Relaxed structures: I-42m Cu2HgGeS4(001) on P-4m2 Ga2AsP(001) [zincblende (100)]

1 cell of Cu2HgGeS4(001) on 2 of Ga2AsP(001), with [100] along [110]; the film is strained by +0.8% and +0.8% in the plane and −1.0% along its normal. The learned potential PET-MAD placed the film on the substrate, for up to three pairs of terminations. DFT then relaxed up to 6 Å on each side of the interface, with the rest of the substrate held and the rest of the film rigid, and the same atoms of each slab alone.

The interface (8 As, 10 Cu, 16 Ga, 5 Ge, 5 Hg, 8 P and 20 S atoms), relaxed in r2SCAN+rVV10:
72
Lattice="3.9122 3.9122 0 -3.9122 3.9122 0 0 0 60.48" pbc="T T F"
Ga -1.956 3.915 7.351
As 0.32 3.918 7.464
As 3.59 3.916 7.47
Ga -0.001 1.961 8.993
Ga 0.001 5.872 8.996
P -1.954 1.963 10.369
P -1.957 5.862 10.37
Ga -1.956 3.912 11.7
Ga 1.956 3.912 11.7
As 0 0 13.139
As 0 3.912 13.139
Ga 0 1.956 14.578
Ga 0 5.868 14.578
P -1.956 1.956 15.92
P 1.956 1.956 15.92
Ga -1.956 3.912 17.262
Ga 1.956 3.912 17.262
As 0 0 18.701
As 0 3.912 18.701
Ga 0 1.956 20.14
Ga 0 5.868 20.14
P -1.956 1.956 21.481
P 1.956 1.956 21.481
Ga -1.956 3.912 22.814
Ga 1.957 3.912 22.821
As -0.004 3.893 24.25
As 0.005 0.012 24.251
Ga 0 1.952 25.719
Ga 0 5.864 25.65
P -1.998 2.046 27.036
P -1.915 5.767 27.036
Ga 1.957 3.906 28.033
Cu -1.96 3.906 28.28
S 0.014 0.134 29.562
S -0.017 3.761 29.559
Ge -0.002 1.948 30.92
Hg -0.001 5.857 31.023
S 1.74 1.94 32.357
S -1.744 1.963 32.359
Cu -1.961 3.908 33.542
Cu 1.954 3.907 33.522
S -0.002 4.105 34.708
S -0.004 7.624 34.712
Hg -0.008 1.955 36.114
Ge -0.005 5.864 36.116
S -1.766 5.861 37.519
S 1.754 5.865 37.521
Cu -1.958 3.906 38.701
Cu 1.952 3.905 38.699
S -0.002 0.193 39.877
S -0.004 3.712 39.881
Ge -0.005 1.952 41.285
Hg -0.008 5.867 41.283
S -1.766 1.949 42.688
S 1.754 1.953 42.69
Cu -1.96 3.905 43.868
Cu 1.954 3.906 43.87
S -0.002 4.105 45.046
S -0.004 7.624 45.05
Hg -0.008 1.955 46.453
Ge -0.005 5.864 46.454
S -1.766 5.861 47.857
S 1.754 5.865 47.859
Cu -1.958 3.905 49.036
Cu 1.948 3.905 49.039
S -0.001 0.173 50.196
S -0.007 3.732 50.205
Ge -0.009 1.949 51.583
Hg -0.013 5.871 51.718
S -1.72 1.798 53.037
S 1.699 2.095 53.041
Cu -1.969 3.902 53.159

The strained slab of I-42m Cu2HgGeS4(001) alone (10 Cu, 5 Ge, 5 Hg and 20 S atoms), relaxed in r2SCAN+rVV10:
40
Lattice="3.9122 3.9122 0 -3.9122 3.9122 0 0 0 38.4" pbc="T T F"
Cu -1.963 3.903 7.313
S -0.155 0.237 7.429
S 0.141 3.658 7.427
Hg -0.003 5.859 8.784
Ge -0.005 1.948 8.888
S 1.771 1.948 10.273
S -1.779 1.952 10.275
Cu -1.962 3.907 11.448
Cu 1.953 3.905 11.448
S -0.003 4.105 12.624
S -0.005 7.624 12.628
Hg -0.009 1.954 14.03
Ge -0.007 5.863 14.032
S -1.767 5.86 15.435
S 1.753 5.864 15.437
Cu -1.959 3.906 16.617
Cu 1.951 3.905 16.615
S -0.003 0.192 17.793
S -0.005 3.711 17.797
Ge -0.007 1.951 19.201
Hg -0.009 5.867 19.2
S -1.767 1.948 20.604
S 1.753 1.952 20.606
Cu -1.962 3.905 21.785
Cu 1.953 3.906 21.786
S -0.003 4.105 22.962
S -0.005 7.624 22.967
Hg -0.009 1.954 24.369
Ge -0.007 5.863 24.37
S -1.767 5.86 25.773
S 1.753 5.864 25.775
Cu -1.959 3.904 26.952
Cu 1.946 3.904 26.955
S -0.003 0.172 28.112
S -0.008 3.732 28.121
Ge -0.011 1.948 29.499
Hg -0.015 5.87 29.634
S -1.721 1.797 30.953
S 1.698 2.095 30.957
Cu -1.97 3.902 31.075

The interface (8 As, 10 Cu, 16 Ga, 5 Ge, 5 Hg, 8 P and 20 S atoms), relaxed in r2SCAN+rVV10:
72
Lattice="3.9122 3.9122 0 -3.9122 3.9122 0 0 0 60.48" pbc="T T F"
Ga -0.003 5.868 7.295
P -1.734 1.958 7.409
P 1.727 1.96 7.412
Ga -1.958 3.914 8.838
Ga 1.952 3.914 8.841
As -0.003 0.003 10.301
As -0.002 3.91 10.302
Ga 0 1.956 11.725
Ga 0 5.868 11.725
P -1.956 1.956 13.067
P 1.956 1.956 13.067
Ga -1.956 3.912 14.408
Ga 1.956 3.912 14.408
As 0 0 15.847
As 0 3.912 15.847
Ga 0 1.956 17.287
Ga 0 5.868 17.287
P -1.956 1.956 18.628
P 1.956 1.956 18.628
Ga -1.956 3.912 19.97
Ga 1.956 3.912 19.97
As 0 0 21.409
As 0 3.912 21.409
Ga -0.001 1.956 22.843
Ga -0.001 5.868 22.843
P 1.955 1.971 24.182
P 1.955 5.855 24.181
Ga -1.957 3.912 25.488
Ga 1.955 3.913 25.56
As -0.044 4.054 26.972
As 0.042 7.684 26.973
Ga 0 1.957 28.036
Cu -0.006 5.869 28.434
S 1.952 2.1 29.604
S 1.953 5.721 29.599
Ge 1.954 3.912 30.974
Hg -1.958 3.905 31.064
S 0.207 3.927 32.408
S 3.7 3.9 32.408
Cu -0.002 1.957 33.573
Cu -0.005 5.87 33.597
S -1.958 2.153 34.761
S -1.961 5.672 34.766
Ge -1.962 3.912 36.169
Hg 1.947 3.915 36.168
S -3.723 3.909 37.573
S -0.203 3.913 37.575
Cu -0.005 1.954 38.753
Cu -0.003 5.866 38.755
S 1.954 2.153 39.931
S 1.951 5.672 39.935
Hg -1.965 3.915 41.337
Ge 1.95 3.912 41.339
S 0.19 3.909 42.742
S 3.71 3.913 42.744
Cu -0.003 1.954 43.924
Cu -0.005 5.866 43.922
S -1.958 2.153 45.1
S -1.961 5.672 45.104
Ge -1.962 3.912 46.508
Hg 1.947 3.915 46.507
S -3.723 3.909 47.911
S -0.203 3.913 47.913
Cu -0.009 1.953 49.093
Cu -0.002 5.865 49.09
S 1.954 2.133 50.25
S 1.949 5.692 50.259
Ge 1.946 3.909 51.637
Hg -1.97 3.919 51.772
S 0.236 3.758 53.091
S 3.655 4.056 53.095
Cu -0.014 5.863 53.212
